Relaxed crystal structures

PrOs4B4 (P42/n), relaxed in r2SCAN:
{"group": "P4_2/n", "origin": 2, "cell": {"a": 7.613, "c": 3.986}, "sites": [["Pr", "2a", 0.25, 0.25, 0.25], ["Os", "8g", 0.1044, 0.6442, 0.1395], ["B", "8g", 0.0314, 0.9145, 0.1407]]}

PrIr4B4 (P42/n), relaxed in r2SCAN:
{"group": "P4_2/n", "origin": 2, "cell": {"a": 7.688, "c": 3.962}, "sites": [["Pr", "2a", 0.25, 0.25, 0.25], ["Ir", "8g", 0.0905, 0.6409, 0.1426], ["B", "8g", 0.0292, 0.9081, 0.1436]]}

PrCo4B4 (P42/n), relaxed in r2SCAN:
{"group": "P4_2/n", "origin": 2, "cell": {"a": 7.055, "c": 3.762}, "sites": [["Pr", "2a", 0.25, 0.25, 0.25], ["Co", "8g", 0.1073, 0.6353, 0.1446], ["B", "8g", 0.0462, 0.9112, 0.1473]]}

La4Ir16B16H (P-4), no spin, relaxed in r2SCAN:
{"group": "P-4", "cell": {"a": 7.721, "c": 7.93}, "sites": [["H", "1a", 0, 0, 0], ["La", "2e", 0, 0, 0.2549], ["La", "1c", 0.5, 0.5, 0], ["La", "1d", 0.5, 0.5, 0.5], ["Ir", "4h", 0.8398, 0.3891, 0.6976], ["Ir", "4h", 0.8415, 0.3887, 0.1967], ["Ir", "4h", 0.6559, 0.1097, 0.5519], ["Ir", "4h", 0.6514, 0.1112, 0.0533], ["B", "4h", 0.7802, 0.6582, 0.6971], ["B", "4h", 0.7814, 0.658, 0.1969], ["B", "4h", 0.7197, 0.8412, 0.5521], ["B", "4h", 0.7193, 0.8413, 0.052]]}

AcIr4B4 (P42/n), relaxed in r2SCAN:
{"group": "P4_2/n", "origin": 2, "cell": {"a": 7.807, "c": 3.966}, "sites": [["Ac", "2a", 0.25, 0.25, 0.25], ["Ir", "8g", 0.0913, 0.6411, 0.1477], ["B", "8g", 0.0311, 0.9087, 0.1481]]}

LaRh4B4 (P42/n), relaxed in r2SCAN:
{"group": "P4_2/n", "origin": 2, "cell": {"a": 7.599, "c": 3.989}, "sites": [["La", "2a", 0.25, 0.25, 0.25], ["Rh", "8g", 0.0946, 0.6389, 0.1427], ["B", "8g", 0.0373, 0.9111, 0.144]]}

LaIr4B4 (P42/n), relaxed in PBEsol:
{"group": "P4_2/n", "origin": 2, "cell": {"a": 7.657, "c": 3.956}, "sites": [["La", "2a", 0.25, 0.25, 0.25], ["Ir", "8g", 0.0928, 0.6399, 0.1429], ["B", "8g", 0.03, 0.9084, 0.1434]]}

AcIr4B4 (P42/n), relaxed in PBEsol:
{"group": "P4_2/n", "origin": 2, "cell": {"a": 7.744, "c": 3.959}, "sites": [["Ac", "2a", 0.25, 0.25, 0.25], ["Ir", "8g", 0.0931, 0.6404, 0.1464], ["B", "8g", 0.0313, 0.9088, 0.1467]]}

AcIr4B4 (P-1), relaxed in r2SCAN:
{"group": "P-1", "cell": {"a": 5.963, "b": 5.993, "c": 3.854, "alpha": 72.9, "beta": 74.03, "gamma": 93.67}, "sites": [["Ac", "1e", 0.5, 0.5, 0], ["Ir", "2i", 1.0085, 0.2454, 0.9308], ["Ir", "2i", 0.3344, 0.9158, 0.3591], ["B", "2i", 0.2966, 0.075, 0.8007], ["B", "2i", 0.9337, 0.3886, 0.4037]]}

AcIr4B4 (I4/m), relaxed in r2SCAN:
{"group": "I4/m", "cell": {"a": 8.242, "c": 3.577}, "sites": [["Ac", "2b", 0, 0, 0.5], ["Ir", "8h", 0.3367, 0.925, 0], ["B", "8h", 0.2728, 0.1807, 0]]}
